Relaxed surfaces of CoAl (Pm-3m)

Miller indices refer to the conventional cell with roughly a = 2.8 Å. A slab's termination, or an adsorbate's site, needn't be the most stable one. Unless it was free, the lattice is the bulk crystal's, which may come from another functional.

A (110) slab with H added as an adsorbate (Al8Co8H), relaxed in RPBE with the first 8 atoms held:
17
Lattice="2.8739 4.0644 0 -2.8739 4.0644 0 0 0 20.1165" pbc="T T F"
Al -1.437 4.064 5.671
Al 1.437 4.064 5.671
Co 0 2.032 5.831
Co 0 6.097 5.831
Co 0 0 7.808
Al -1.437 2.032 7.788
Al 1.437 2.032 7.788
Co 0 4.064 7.808
Co -0.002 2.03 9.821
Al -1.437 4.064 9.848
Al 1.437 4.06 9.795
Co 0.002 6.095 9.821
Co 0.109 4.046 11.804
Co 2.765 4.046 11.804
Al -1.437 2.109 11.944
Al -1.437 5.996 11.941
H 1.437 4.31 12.834

A (110) slab with H added as an adsorbate (Al8Co8H), relaxed in RPBE with the first 8 atoms held:
17
Lattice="2.8739 4.0644 0 -2.8739 4.0644 0 0 0 20.1165" pbc="T T F"
Al -1.437 4.064 5.671
Al 1.437 4.064 5.671
Co 0 2.032 5.831
Co 0 6.097 5.831
Co 0 0 7.808
Al -1.437 2.032 7.788
Al 1.437 2.032 7.788
Co 0 4.064 7.808
Co 0 2.025 9.808
Al -1.434 4.061 9.821
Al 1.436 4.061 9.828
Co -0.001 6.104 9.818
Co -0.004 4.024 11.757
Co 0.021 8.07 11.81
Al 1.457 6.04 11.933
Al -1.458 6.058 11.938
H 0.128 0.812 13.09
